Relaxed structures from a DFT study of interstitial H near the interface of amorphous SiO2 on amorphous InGaZnO4

They can include metastable forms and reference structures, such as a clean host or a free molecule. Learned potentials proposed many of the starting structures, and made any amorphous part.

A periodic cell (Ga20HIn20O150Si35Zn20, charge +1), relaxed in r2SCAN:
246
Lattice="11 0 0 0 11 0 0 0 26.3236" pbc="T T T"
O 4.748 10.294 0.037
Si 9.311 10.091 0.118
O 7.62 9.974 0.196
O 6.714 1.894 0.434
O 9.765 0.556 0.48
O 1.543 7.482 0.525
Zn 8.836 2.154 0.594
O 4.638 3.754 0.571
Zn 0.438 5.79 0.555
Ga 6.264 0.154 0.735
O 2.166 2.51 0.705
O 2.107 10.423 0.807
In 5.397 5.797 0.908
O 9.534 6.036 0.98
O 6.616 7.477 1.152
O 9.989 9.037 1.182
In 8.601 7.578 1.88
Ga 0.9 8.723 1.895
Zn 2.994 3.877 1.955
In 1.887 1.011 2.162
O 9.023 3.26 2.168
O 1.048 4.732 2.166
O 6.004 10.788 2.497
O 4.3 5.409 2.672
Zn 4.581 9.393 2.729
Ga 10.669 3.62 2.852
O 2.681 8.47 2.871
O 10.947 7.487 3.09
O 0.701 10.25 3.127
O 5.97 2.86 3.2
O 0.432 2.016 3.271
O 3.471 10.949 3.344
Zn 7.824 2.486 3.415
O 3.107 2.557 3.443
Zn 3.668 6.985 3.691
O 8.112 8.545 3.664
Ga 5.539 4.533 3.806
Zn 0.768 5.889 3.835
O 7 5.648 3.932
Zn 7.352 10.287 3.867
In 4.995 1.222 4.028
O 8.484 0.841 4.191
Ga 2.202 9.881 4.171
O 5.093 8.228 4.299
O 10.374 4.531 4.5
In 10.573 0.611 4.551
In 9.918 8.216 4.759
O 2.405 6.101 4.896
Zn 6.807 7.414 4.893
Ga 2.483 2.224 5.155
In 8.443 4.95 5.336
O 6.131 10.905 5.293
O 1.682 0.567 5.395
O 4.741 4.604 5.473
O 7.28 3.207 5.624
O 2.546 9.043 5.751
O 10.431 9.898 5.752
O 4.175 1.887 5.916
O 8.588 6.971 5.865
Zn 5.027 9.345 5.99
O 0.154 7.082 6.093
O 10.065 1.874 6.186
Ga 1.911 7.417 6.238
O 1.814 3.562 6.298
Ga 3.138 4.948 6.346
In 7.949 1.287 6.361
Zn 10.82 3.609 6.489
Ga 5.653 3.56 6.741
O 6.213 7.981 6.957
H 10.697 1.08 7.245
O 9.424 4.83 7.316
In 1.927 10.538 7.271
O 2.926 6.456 7.411
Ga 9.947 6.706 7.472
Ga 4.457 0.991 7.629
O 6.081 1.875 7.596
O 4.21 10.165 7.577
O 8.095 10.604 7.571
O 6.536 4.962 7.715
Zn 10.001 9.883 7.659
O 3.93 3.933 7.903
Ga 7.477 8.91 7.905
O 0.012 0.509 8.068
O 2.702 1.258 8.255
O 9.181 8.202 8.291
Zn 5.698 6.671 8.406
O 1.373 8.924 8.422
O 8.456 2.298 8.453
Ga 2.335 3.029 8.489
Ga 7.939 4.099 8.604
O 0.503 3.319 8.793
O 0.326 6.298 8.763
Zn 10.131 1.796 9.316
In 2.256 7.09 9.342
Ga 6.782 1.512 9.36
O 4.33 7.674 9.466
Ga 10.779 4.818 9.628
O 6.827 9.096 9.638
O 5.022 0.74 9.692
In 4.751 9.646 9.746
Zn 4.813 4.149 9.804
O 6.592 3.332 9.938
O 8.944 4.904 9.959
Zn 0.993 9.636 10.204
O 3.128 3.058 10.261
O 6.288 6.151 10.442
O 3.458 5.613 10.54
O 10.363 10.546 10.676
O 7.694 0.735 10.77
O 2.885 10.154 10.848
In 8.387 9.695 10.87
In 3.242 1.166 11.033
Ga 7.932 5.871 11.232
O 1.44 7.98 11.174
O 9.825 2.418 11.283
O 0.537 4.991 11.309
Ga 4.761 6.743 11.313
Zn 2.382 4.325 11.519
O 9.01 7.303 11.659
In 7.734 2.644 11.78
Ga 10.69 0.883 11.98
O 1.344 1.637 11.999
O 4.781 8.489 12.054
O 5.718 2.468 12.36
In 0.184 6.877 12.405
Zn 10.588 3.821 12.541
O 7.64 4.615 12.565
In 2.749 8.92 12.794
O 7.607 9.486 12.789
O 3.63 1.099 13.128
O 4.578 5.707 13.065
O 9.927 10.958 13.395
O 2.462 4.181 13.456
O 2.208 6.865 13.451
Zn 8.528 7.896 13.522
Ga 5.785 9.181 13.523
Si 5.144 1.519 13.579
O 10.25 5.451 13.635
O 5.957 0.109 13.684
O 10.425 8.339 13.74
Zn 7.918 0.168 13.785
O 1.368 10.142 13.755
O 8.253 2.072 13.933
In 5.98 4.22 13.886
Si 3.145 5.621 13.92
In 1.966 2.102 14.028
O 10.845 2.618 14.029
Si 10.857 9.831 14.185
O 6.696 7.755 14.383
O 4.112 9.196 14.528
O 5.157 2.535 14.808
Si 9.48 2.526 14.925
Si 9.777 5.429 15.185
O 8.679 6.622 15.415
O 9.111 3.992 15.502
O 6.376 5.301 15.52
O 3.463 5.617 15.499
Si 7.029 6.728 15.62
O 10.377 9.999 15.731
O 2.084 2.048 16.006
O 0.063 5.654 16.118
Si 4.068 9.696 16.093
O 9.753 1.525 16.154
O 5.389 10.604 16.279
O 7.902 10.782 16.432
O 2.751 10.537 16.474
Si 9.509 0.004 16.652
Si 3.613 5.107 17.037
O 6.658 7.418 17.027
O 4.413 3.729 17.089
O 4.227 8.471 17.119
Si 6.524 0.184 17.247
Si 2.47 1.006 17.151
O 6.328 1.78 17.416
O 2.108 4.951 17.637
Si 0.592 5.514 17.631
Si 5.276 7.503 17.88
O 3.795 1.405 18.013
Si 4.974 2.514 17.965
O 4.477 6.111 17.973
O 1.266 0.906 18.223
O 9.904 10.782 18.186
O 0.575 7.011 18.258
O 10.591 4.563 18.485
O 6.498 10.511 18.717
Si 10.911 0.721 19.056
O 10.075 2.09 19.268
O 5.762 8.066 19.327
O 5.361 3.071 19.443
O 2.607 8.115 19.588
Si 1.158 7.396 19.704
Si 10.337 3.596 19.758
Si 5.887 9.595 19.898
O 4.358 9.963 20.31
O 3.119 4.01 20.418
O 0.249 0.05 20.475
O 0.169 8.414 20.479
O 1.343 6.038 20.551
O 0.65 3.528 20.684
Si 4.697 3.846 20.678
O 9.106 4.132 20.691
O 5.259 5.358 20.871
Si 3.336 8.837 20.851
Si 1.777 4.585 21.08
O 6.74 9.767 21.25
Si 0.607 9.734 21.327
O 4.049 7.669 21.739
O 2.184 9.603 21.688
O 4.936 3.016 22.045
Si 5.014 6.414 22.071
Si 8.81 3.974 22.275
O 6.481 6.967 22.418
O 7.52 3.047 22.527
O 1.93 4.729 22.677
O 10.836 9.806 22.725
Si 6.759 10.366 22.774
O 6.072 0.83 22.851
O 8.9 8.042 22.87
Si 6.097 2.427 22.995
O 10.145 3.417 22.997
O 8.534 5.412 23.041
O 8.338 10.613 23.098
Si 7.845 6.889 23.234
O 4.377 5.582 23.341
Si 9.439 9.483 23.42
O 6.092 9.37 23.836
Si 2.925 5.06 23.888
O 5.774 2.86 24.529
Si 10.561 3.427 24.566
O 2.349 6.33 24.736
O 0.735 2.346 24.808
O 2.976 3.688 24.769
O 7.557 6.924 24.843
O 9.7 9.449 25.007
O 2.982 0.912 25.112
O 2.82 9.075 25.067
O 10.891 4.921 25.161
O 9.127 3.155 25.321
Si 2.247 2.365 25.408
In 8.696 5.258 25.617
In 6.167 8.461 25.636
Si 2.74 7.568 25.706
Si 3.147 10.466 25.88
Si 5.943 3.204 26.096
O 4.292 7.28 26.193
O 6.875 4.541 26.318

A periodic cell (Ga20HIn20O150Si35Zn20, net moment 1 μB), relaxed in r2SCAN:
246
Lattice="11 0 0 0 11 0 0 0 26.3236" pbc="T T T"
O 4.754 10.341 0.019
Si 9.299 10.113 0.121
O 7.608 10.006 0.183
O 6.715 1.935 0.436
O 9.746 0.581 0.478
O 1.527 7.519 0.512
Zn 8.842 2.191 0.632
O 4.627 3.787 0.576
Zn 0.443 5.813 0.57
Ga 6.263 0.195 0.732
O 2.156 2.571 0.711
O 2.12 10.488 0.812
In 5.373 5.834 0.932
O 9.544 6.066 0.984
O 6.619 7.5 1.15
O 9.972 9.058 1.185
In 8.601 7.581 1.918
Ga 0.872 8.723 1.915
Zn 2.975 3.933 1.988
In 1.905 1.062 2.171
O 9.014 3.345 2.169
O 1.051 4.798 2.201
O 6.004 10.823 2.493
O 4.27 5.457 2.695
Zn 4.583 9.412 2.719
Ga 10.667 3.685 2.861
O 2.662 8.493 2.853
O 10.909 7.512 3.117
O 0.687 10.256 3.138
O 0.383 2.041 3.208
O 5.939 2.911 3.188
O 3.077 2.577 3.449
Zn 7.806 2.611 3.44
O 3.477 10.971 3.353
O 8.094 8.572 3.676
Ga 5.528 4.585 3.812
Zn 3.626 7.032 3.758
Zn 7.388 10.337 3.824
O 6.997 5.693 3.946
Zn 0.782 5.957 3.917
In 5.005 1.253 4.028
O 8.48 0.935 4.166
Ga 2.209 9.889 4.158
O 5.079 8.275 4.299
In 10.558 0.617 4.473
O 10.384 4.559 4.536
In 9.9 8.268 4.797
Zn 6.797 7.457 4.908
O 2.384 6.198 4.981
Ga 2.487 2.23 5.175
O 6.191 10.937 5.291
O 1.612 0.604 5.385
In 8.429 4.997 5.381
O 4.744 4.617 5.483
O 7.308 3.221 5.591
O 2.527 9.11 5.754
O 10.08 10.041 5.761
O 4.161 1.847 5.916
O 8.583 7.009 5.905
Zn 5.018 9.374 5.981
O 0.151 7.181 6.138
O 10.129 1.934 6.183
In 7.855 1.242 6.291
O 1.855 3.593 6.303
Ga 3.133 5.018 6.321
Zn 10.889 3.752 6.471
Ga 1.873 7.586 6.52
Ga 5.66 3.597 6.767
H 10.553 1.396 6.907
O 6.206 8.001 6.954
O 9.467 4.868 7.333
In 1.917 10.614 7.297
O 2.938 6.44 7.474
Ga 9.93 6.776 7.499
O 6.111 1.91 7.559
O 4.22 10.173 7.566
Ga 4.506 0.993 7.663
O 6.611 4.969 7.705
Zn 9.88 10.067 7.716
O 7.881 10.744 7.803
O 4.002 3.967 7.925
Ga 7.433 8.93 7.948
O 0.115 0.409 8.203
O 2.758 1.294 8.294
O 9.175 8.314 8.29
O 1.549 8.783 8.283
O 8.555 2.268 8.391
Zn 5.703 6.635 8.396
Ga 2.419 3.078 8.504
Ga 7.972 4.038 8.61
O 0.579 3.373 8.772
O 0.295 6.364 8.81
Ga 6.96 1.319 9.25
Zn 10.271 1.825 9.237
In 2.304 6.995 9.426
O 4.375 7.61 9.496
O 5.114 0.684 9.643
Ga 10.788 4.837 9.615
O 6.814 8.951 9.694
In 4.761 9.601 9.716
O 6.68 3.2 9.891
Zn 4.922 4.09 9.864
O 8.959 4.867 9.965
Zn 1.006 9.562 10.053
O 3.206 3.046 10.286
O 6.257 5.984 10.482
O 3.45 5.582 10.61
O 10.394 10.341 10.739
O 7.756 0.615 10.783
O 2.892 10.11 10.777
In 8.425 9.532 10.882
In 3.257 1.119 10.972
O 9.853 2.351 11.231
Ga 7.932 5.796 11.248
O 1.442 7.968 11.169
O 0.547 4.958 11.307
Ga 4.776 6.697 11.344
Zn 2.385 4.263 11.544
In 7.742 2.559 11.717
O 8.986 7.252 11.667
Ga 10.699 0.786 11.893
O 1.349 1.57 11.954
O 4.778 8.443 12.076
O 5.731 2.434 12.344
In 0.203 6.843 12.403
Zn 10.56 3.769 12.499
O 7.687 4.523 12.569
In 2.746 8.9 12.77
O 7.613 9.415 12.812
O 3.637 1.051 13.082
O 4.604 5.655 13.099
O 2.226 6.824 13.438
O 9.955 10.946 13.387
O 2.474 4.136 13.479
Ga 5.79 9.139 13.532
Si 5.145 1.474 13.55
O 10.258 5.413 13.623
Zn 8.536 7.84 13.555
O 5.964 0.069 13.658
Zn 7.934 0.14 13.678
O 10.435 8.31 13.73
O 1.386 10.11 13.781
O 8.258 2.03 13.914
In 6.016 4.152 13.878
Si 3.158 5.58 13.925
In 1.956 2.032 13.985
O 10.857 2.604 14.015
Si 10.862 9.805 14.175
O 6.679 7.707 14.413
O 4.112 9.177 14.534
O 5.154 2.478 14.791
Si 9.49 2.483 14.897
Si 9.782 5.38 15.167
O 8.68 6.573 15.402
O 9.114 3.946 15.489
O 6.385 5.236 15.525
O 3.45 5.616 15.514
Si 7.028 6.667 15.627
O 10.361 9.958 15.72
O 2.102 1.991 15.968
O 9.766 1.49 16.136
O 0.06 5.616 16.113
Si 4.078 9.671 16.094
O 5.385 10.602 16.278
O 2.755 10.488 16.509
O 7.902 10.759 16.463
Si 9.509 10.976 16.64
Si 3.606 5.095 17.042
Si 2.477 0.978 17.137
O 4.403 3.714 17.083
O 6.682 7.339 17.053
O 4.267 8.445 17.115
Si 6.522 0.177 17.246
O 6.328 1.774 17.42
Si 0.584 5.494 17.625
O 2.103 4.939 17.65
Si 5.295 7.469 17.889
O 3.795 1.39 18.007
Si 4.969 2.503 17.959
O 4.471 6.09 17.992
O 1.272 0.914 18.214
O 0.554 6.997 18.242
O 9.923 10.763 18.175
O 10.586 4.549 18.489
O 6.482 10.508 18.72
Si 10.919 0.712 19.042
O 10.078 2.076 19.269
O 5.772 8.053 19.333
O 5.345 3.064 19.44
O 2.585 8.107 19.569
Si 1.135 7.39 19.687
Si 10.337 3.582 19.762
Si 5.876 9.588 19.895
O 4.341 9.947 20.292
O 3.117 4.03 20.427
O 0.26 0.044 20.463
O 1.316 6.036 20.539
O 0.15 8.411 20.465
O 0.65 3.522 20.691
Si 4.694 3.846 20.679
O 9.102 4.114 20.691
Si 3.321 8.82 20.832
O 5.278 5.35 20.872
Si 1.767 4.594 21.083
O 6.72 9.781 21.25
Si 0.598 9.726 21.318
O 4.039 7.653 21.712
O 2.173 9.58 21.68
O 4.928 3.013 22.044
Si 5.018 6.414 22.062
Si 8.803 3.982 22.278
O 6.477 6.985 22.411
O 7.511 3.058 22.534
O 1.919 4.76 22.676
O 10.829 9.81 22.715
Si 6.752 10.377 22.775
O 6.068 0.842 22.867
O 8.895 8.057 22.865
Si 6.088 2.44 23.008
O 10.136 3.433 23.008
O 8.528 5.43 23.013
O 8.335 10.626 23.083
Si 7.842 6.902 23.229
O 4.374 5.593 23.332
Si 9.432 9.497 23.419
O 6.094 9.373 23.832
Si 2.914 5.103 23.887
O 5.762 2.886 24.534
Si 10.556 3.457 24.578
O 2.347 6.392 24.708
O 0.734 2.378 24.81
O 2.963 3.74 24.775
O 7.558 6.938 24.835
O 9.694 9.476 25.004
O 2.987 0.968 25.113
O 2.811 9.128 25.071
O 10.893 4.951 25.163
O 9.128 3.183 25.339
Si 2.244 2.413 25.419
In 8.69 5.284 25.642
In 6.167 8.484 25.645
Si 2.73 7.617 25.703
Si 3.15 10.52 25.883
Si 5.933 3.241 26.104
O 4.279 7.319 26.19
O 6.858 4.582 26.314

A periodic cell (Ga20HIn20O150Si35Zn20, charge -1), relaxed in r2SCAN:
246
Lattice="11 0 0 0 11 0 0 0 26.3236" pbc="T T T"
O 6.883 4.574 0.031
O 4.762 10.348 0.013
Si 9.323 10.105 0.1
O 7.631 10.013 0.165
O 9.785 0.59 0.343
O 6.713 1.925 0.424
O 4.625 3.807 0.547
Zn 8.86 2.172 0.596
Zn 0.463 5.84 0.588
O 1.57 7.529 0.552
Ga 6.277 0.182 0.728
O 2.129 2.559 0.679
O 2.1 10.473 0.776
In 5.436 5.841 0.977
O 9.569 6.112 0.995
O 6.692 7.502 1.163
O 10.003 9.104 1.203
Zn 2.99 3.952 1.929
In 8.669 7.625 1.979
Ga 0.932 8.776 1.96
O 9.084 3.309 2.118
In 1.899 1.055 2.151
O 1.071 4.806 2.191
O 6.075 10.797 2.489
O 4.299 5.468 2.687
Zn 4.638 9.426 2.797
Ga 10.704 3.667 2.858
O 2.699 8.531 2.887
O 6.057 2.998 3.105
O 10.906 7.548 3.126
O 0.765 10.326 3.133
O 3.526 0.014 3.239
O 3.173 2.591 3.329
O 0.529 2.115 3.355
Zn 7.888 2.554 3.43
Zn 3.607 7.021 3.75
O 8.141 8.642 3.721
Ga 5.569 4.612 3.831
In 5.066 1.327 3.882
O 7.046 5.725 3.877
Zn 0.746 5.962 3.929
Zn 7.476 10.428 3.889
O 8.7 0.93 4.055
Ga 2.286 9.982 4.203
O 5.088 8.242 4.321
O 10.318 4.579 4.484
In 10.679 0.662 4.651
O 2.361 6.191 4.946
Zn 6.804 7.468 4.9
In 9.921 8.249 4.862
Ga 2.537 2.304 5.052
O 6.378 0.317 5.224
O 1.787 0.62 5.347
In 8.372 5 5.396
O 4.809 4.818 5.493
O 7.237 3.242 5.619
H 4.164 10.753 5.627
O 4.332 2.212 5.721
O 2.549 9.008 5.746
O 10.672 9.882 5.796
O 8.534 7.022 5.889
O 0.113 6.992 6.131
Zn 4.691 9.033 6.138
O 1.84 3.624 6.154
O 10.103 1.9 6.288
Zn 10.863 3.697 6.326
Ga 3.136 5.029 6.287
In 7.915 1.32 6.368
Ga 1.793 7.533 6.55
Ga 5.551 3.518 6.725
Ga 4.552 0.708 6.972
O 6.156 7.892 6.962
O 9.423 4.797 7.293
O 8.185 10.446 7.316
In 1.965 10.494 7.294
O 2.973 6.444 7.447
Ga 9.967 6.627 7.57
O 5.966 1.711 7.665
O 6.532 4.88 7.731
Zn 10.033 9.854 7.658
Ga 7.482 8.834 7.837
O 4.266 10.006 7.814
O 2.922 1.242 7.898
O 3.933 3.959 7.875
O 1.503 8.617 8.226
Zn 10.313 1.681 8.319
O 9.19 8.14 8.318
O 8.436 2.212 8.376
Ga 2.442 2.908 8.406
Zn 5.689 6.587 8.438
O 0.307 0.042 8.495
Ga 7.911 3.977 8.602
O 0.593 3.217 8.684
O 0.339 6.13 8.81
In 2.283 6.915 9.421
Ga 6.55 1.399 9.453
Ga 10.787 4.606 9.643
O 4.341 7.563 9.569
O 6.831 9.082 9.557
Zn 4.777 4.062 9.794
In 4.73 9.571 9.842
O 6.55 3.247 9.933
O 8.94 4.795 9.935
Zn 0.926 9.591 10.011
O 5.02 0.592 10.174
O 3.093 2.922 10.21
O 6.317 6.104 10.462
O 3.488 5.467 10.602
O 7.715 0.71 10.732
In 8.353 9.66 10.807
O 2.753 10.067 10.842
O 10.329 10.277 10.888
In 3.188 1.065 11.109
O 1.38 7.914 11.106
Ga 7.956 5.789 11.22
O 0.529 4.891 11.322
Ga 4.78 6.669 11.338
O 9.792 2.449 11.428
Zn 2.348 4.166 11.511
In 7.742 2.611 11.745
O 9.011 7.219 11.662
Ga 10.617 0.845 11.846
O 1.3 1.573 12.039
O 4.755 8.449 12.075
O 5.745 2.48 12.427
In 0.132 6.838 12.351
Zn 10.548 3.782 12.618
O 7.656 4.575 12.579
In 2.682 8.872 12.743
O 7.568 9.466 12.734
O 4.601 5.681 13.096
O 3.626 1.099 13.194
O 9.95 0.015 13.433
O 2.2 6.812 13.408
O 2.485 4.122 13.457
Zn 8.513 7.904 13.479
Ga 5.766 9.183 13.516
Si 5.15 1.512 13.621
O 5.969 0.1 13.713
Zn 7.941 0.176 13.661
O 10.239 5.444 13.658
O 10.401 8.341 13.711
O 1.378 10.089 13.815
In 6.021 4.182 13.909
Si 3.142 5.577 13.897
O 8.237 2.063 14.003
In 1.911 2.042 14.051
O 10.866 2.671 14.178
Si 10.838 9.831 14.17
O 6.716 7.783 14.407
O 4.101 9.191 14.533
O 5.18 2.512 14.865
Si 9.464 2.514 14.984
Si 9.762 5.413 15.201
O 6.352 5.325 15.527
O 3.428 5.602 15.493
O 8.681 6.614 15.456
O 9.076 3.991 15.553
Si 7.036 6.738 15.627
O 10.353 9.978 15.73
O 2.105 2.038 16.036
O 0.062 5.632 16.125
Si 4.064 9.69 16.087
O 9.725 1.514 16.228
O 5.376 10.607 16.307
O 2.751 10.521 16.51
O 7.898 10.737 16.513
Si 9.503 10.976 16.669
Si 3.611 5.108 17.026
O 6.666 7.419 17.047
O 4.41 3.731 17.106
O 4.226 8.467 17.122
Si 2.485 0.995 17.171
Si 6.517 0.18 17.268
O 6.338 1.78 17.439
Si 0.593 5.502 17.629
O 2.114 4.961 17.66
Si 5.277 7.504 17.879
O 3.808 1.399 18.039
Si 4.979 2.514 17.968
O 4.476 6.111 17.97
O 9.941 10.743 18.2
O 1.296 0.899 18.265
O 0.548 7.002 18.257
O 10.605 4.544 18.492
O 6.465 10.53 18.753
Si 10.926 0.7 19.063
O 10.091 2.069 19.283
O 5.744 8.07 19.338
O 5.356 3.074 19.451
O 2.58 8.121 19.58
Si 1.134 7.394 19.695
Si 10.349 3.578 19.761
Si 5.863 9.598 19.915
O 4.332 9.957 20.33
O 0.249 0.043 20.496
O 3.123 4.027 20.46
O 1.328 6.042 20.546
O 0.146 8.408 20.48
O 0.657 3.529 20.701
Si 4.703 3.845 20.691
O 9.106 4.11 20.676
Si 3.313 8.822 20.85
O 5.282 5.351 20.88
Si 1.77 4.601 21.101
Si 0.592 9.72 21.338
O 6.712 9.779 21.27
O 4.024 7.646 21.723
O 2.166 9.575 21.704
O 4.947 3.006 22.051
Si 5.01 6.412 22.07
Si 8.806 3.975 22.262
O 6.462 6.993 22.421
O 7.533 3.023 22.513
O 1.907 4.788 22.693
O 10.826 9.791 22.736
O 8.887 8.036 22.847
Si 6.752 10.366 22.799
O 6.073 0.833 22.904
Si 6.107 2.435 23.015
O 10.147 3.455 22.993
O 8.505 5.417 22.981
O 8.337 10.604 23.106
Si 7.834 6.883 23.225
O 4.372 5.583 23.334
Si 9.427 9.462 23.427
Si 2.921 5.087 23.903
O 6.096 9.358 23.852
O 5.798 2.918 24.532
Si 10.553 3.47 24.567
O 2.974 3.699 24.745
O 0.725 2.378 24.775
O 2.381 6.355 24.772
O 7.563 6.913 24.832
O 9.686 9.389 25.009
O 2.979 0.944 25.089
O 2.849 9.096 25.07
O 10.896 4.955 25.175
O 9.117 3.2 25.312
Si 2.231 2.387 25.393
In 8.706 5.292 25.686
Si 2.771 7.602 25.743
In 6.203 8.474 25.667
Si 3.157 10.502 25.875
Si 5.943 3.247 26.112
O 4.327 7.313 26.22

A periodic cell (Ga20HIn20O150Si35Zn20, charge -1), relaxed in r2SCAN:
246
Lattice="11 0 0 0 11 0 0 0 26.3236" pbc="T T T"
O 6.895 4.516 0.004
O 7.636 9.929 0.137
Si 9.328 10.021 0.113
O 9.766 0.499 0.437
O 6.725 1.864 0.387
O 4.642 3.74 0.524
O 1.547 7.423 0.5
Zn 8.875 2.111 0.64
O 2.145 2.441 0.623
Zn 0.475 5.704 0.592
Ga 6.302 0.122 0.703
O 2.153 10.36 0.733
In 5.43 5.767 0.972
O 9.571 5.99 0.972
O 6.67 7.436 1.17
O 9.992 8.969 1.179
Zn 3.037 3.782 1.893
Ga 0.916 8.599 1.935
In 8.659 7.499 1.954
In 1.907 0.9 2.094
O 9.048 3.239 2.181
O 1.105 4.675 2.196
O 6.104 10.735 2.458
O 4.321 5.34 2.696
Zn 4.693 9.286 2.725
O 2.675 8.328 2.849
Ga 10.717 3.56 2.861
O 0.384 1.885 3.135
O 10.93 7.371 3.101
O 0.748 10.155 3.087
O 3.231 2.314 3.183
O 6.031 2.829 3.171
O 3.558 10.783 3.273
Zn 7.885 2.498 3.506
O 8.194 8.537 3.696
Ga 5.592 4.485 3.823
Zn 3.673 6.913 3.78
In 5.024 1.159 3.943
O 7.051 5.616 3.93
Zn 0.85 5.839 3.947
Zn 7.436 10.283 3.874
Ga 2.26 9.784 4.121
O 5.152 8.145 4.249
O 8.576 0.827 4.261
O 10.379 4.49 4.497
In 10.669 0.605 4.639
In 10.002 8.149 4.818
Ga 2.513 2.203 4.937
H 1.604 3.435 4.896
Zn 6.861 7.398 4.893
O 2.442 6.098 5.025
O 6.143 10.874 5.233
O 1.769 0.515 5.29
In 8.442 4.945 5.427
O 4.77 4.559 5.469
O 7.335 3.163 5.572
O 2.717 9.003 5.694
O 10.628 9.832 5.748
O 4.138 1.885 5.81
O 8.626 6.962 5.875
Zn 5.005 9.351 5.94
O 0.254 7.006 6.157
O 10.188 1.882 6.309
Zn 10.977 3.675 6.328
In 7.958 1.252 6.37
Ga 3.207 4.958 6.431
Ga 1.997 7.507 6.512
Ga 5.718 3.581 6.78
O 6.198 7.985 6.892
O 1.729 4.055 7.051
In 1.992 10.515 7.205
O 9.507 4.77 7.326
O 3.321 6.514 7.45
O 8.187 10.458 7.395
O 6.114 1.825 7.542
O 4.225 10.236 7.544
Ga 4.42 1.087 7.58
O 6.683 4.999 7.609
Ga 10.072 6.611 7.56
Zn 10.044 9.797 7.612
O 4.172 3.885 7.95
Ga 7.522 8.798 7.878
Zn 5.359 6.658 8.126
O 1.616 8.61 8.14
O 2.686 1.334 8.198
O 9.226 8.106 8.299
Zn 10.37 1.665 8.358
O 8.469 2.223 8.405
O 0.318 10.961 8.437
Ga 2.305 3.106 8.544
Ga 8 4.066 8.591
O 0.389 6.138 8.859
O 0.476 3.07 9.155
Ga 6.783 1.504 9.366
In 2.274 7.026 9.418
O 4.354 7.71 9.537
O 6.832 9.136 9.568
O 5 0.788 9.676
Ga 10.762 4.649 9.736
In 4.744 9.699 9.673
Zn 4.883 4.206 9.847
O 6.651 3.322 9.898
O 8.926 4.935 9.954
Zn 0.924 9.725 9.984
O 3.152 3.126 10.277
O 6.189 6.013 10.49
O 3.403 5.657 10.611
O 2.832 10.181 10.731
O 7.636 0.735 10.818
O 10.288 10.4 10.844
In 8.338 9.687 10.871
In 3.141 1.194 10.961
O 1.345 8.081 11.101
Ga 7.871 5.861 11.222
Ga 4.746 6.797 11.316
O 0.494 5.025 11.405
O 9.718 2.561 11.496
Zn 2.329 4.331 11.548
O 8.91 7.324 11.656
Ga 10.561 0.955 11.825
In 7.69 2.691 11.79
O 1.262 1.638 11.98
O 4.735 8.543 12.073
O 5.677 2.541 12.347
In 0.106 6.952 12.352
O 7.604 4.661 12.612
Zn 10.499 3.897 12.667
In 2.676 8.979 12.71
O 7.545 9.531 12.8
O 3.582 1.145 13.062
O 4.537 5.766 13.099
O 9.912 0.102 13.41
O 2.154 6.914 13.409
Si 5.082 1.577 13.543
O 2.429 4.213 13.484
Zn 8.474 7.942 13.52
Ga 5.735 9.245 13.531
O 5.909 0.177 13.685
Zn 7.894 0.255 13.679
O 10.173 5.566 13.676
O 10.36 8.435 13.689
O 1.349 10.184 13.766
In 5.932 4.272 13.888
Si 3.086 5.672 13.91
In 1.877 2.088 13.983
O 8.18 2.13 14.041
Si 10.81 9.926 14.137
O 10.828 2.733 14.186
O 6.657 7.814 14.411
O 4.061 9.242 14.526
O 5.073 2.585 14.782
Si 9.427 2.579 14.999
Si 9.719 5.489 15.221
O 6.322 5.357 15.535
O 3.387 5.689 15.506
O 8.636 6.687 15.492
O 9.049 4.06 15.566
Si 6.984 6.78 15.637
O 10.352 10.063 15.704
O 2.101 2.064 15.966
O 0.027 5.692 16.138
Si 4.026 9.716 16.087
O 9.681 1.577 16.244
O 5.362 10.599 16.302
O 2.719 10.556 16.504
O 7.884 10.757 16.512
Si 9.486 0.028 16.662
Si 3.578 5.139 17.018
Si 2.458 1.046 17.128
O 4.402 3.774 17.07
O 6.604 7.46 17.052
O 4.161 8.488 17.119
Si 6.496 0.195 17.258
O 6.311 1.798 17.382
O 2.083 4.942 17.644
Si 0.573 5.514 17.631
Si 4.964 2.546 17.923
Si 5.216 7.533 17.882
O 3.781 1.446 17.998
O 4.423 6.137 17.985
O 1.26 0.986 18.216
O 9.935 10.768 18.186
O 0.569 7.006 18.276
O 10.58 4.555 18.49
O 6.43 10.569 18.755
Si 10.923 0.723 19.048
O 10.06 2.071 19.306
O 5.699 8.099 19.334
O 5.368 3.087 19.406
O 2.603 8.119 19.614
Si 1.158 7.389 19.715
Si 10.335 3.586 19.759
Si 5.85 9.619 19.918
O 3.127 3.998 20.416
O 4.332 9.976 20.384
O 0.303 0.036 20.454
O 0.161 8.4 20.49
O 1.351 6.032 20.558
O 0.655 3.522 20.678
Si 4.708 3.834 20.657
O 9.11 4.132 20.691
O 5.27 5.344 20.858
Si 3.329 8.819 20.891
Si 1.784 4.575 21.077
Si 0.604 9.724 21.329
O 6.735 9.76 21.256
O 2.167 9.56 21.737
O 4.05 7.638 21.756
O 4.956 2.978 22.007
Si 5.025 6.385 22.071
Si 8.813 3.944 22.271
O 6.493 6.934 22.415
O 7.532 2.999 22.492
O 1.936 4.72 22.67
O 10.805 9.819 22.705
Si 6.745 10.328 22.794
O 6.066 0.798 22.88
O 8.907 8.006 22.857
Si 6.105 2.4 22.982
O 10.142 3.382 22.989
O 8.533 5.374 23.041
O 8.321 10.571 23.132
Si 7.854 6.854 23.24
O 4.397 5.528 23.323
Si 9.434 9.446 23.426
O 6.082 9.307 23.829
Si 2.95 5 23.881
O 5.8 2.88 24.499
Si 10.572 3.367 24.558
O 0.747 2.272 24.721
O 3.001 3.597 24.698
O 2.399 6.253 24.758
O 7.577 6.885 24.844
O 3.006 0.84 25.03
O 2.875 8.994 25.029
O 9.734 9.378 25
O 10.924 4.849 25.165
Si 2.254 2.283 25.343
O 9.148 3.096 25.328
In 8.722 5.209 25.634
Si 2.772 7.508 25.718
In 6.19 8.416 25.655
Si 3.192 10.405 25.824
Si 5.96 3.186 26.081
O 4.322 7.234 26.22
O 4.795 10.259 26.303
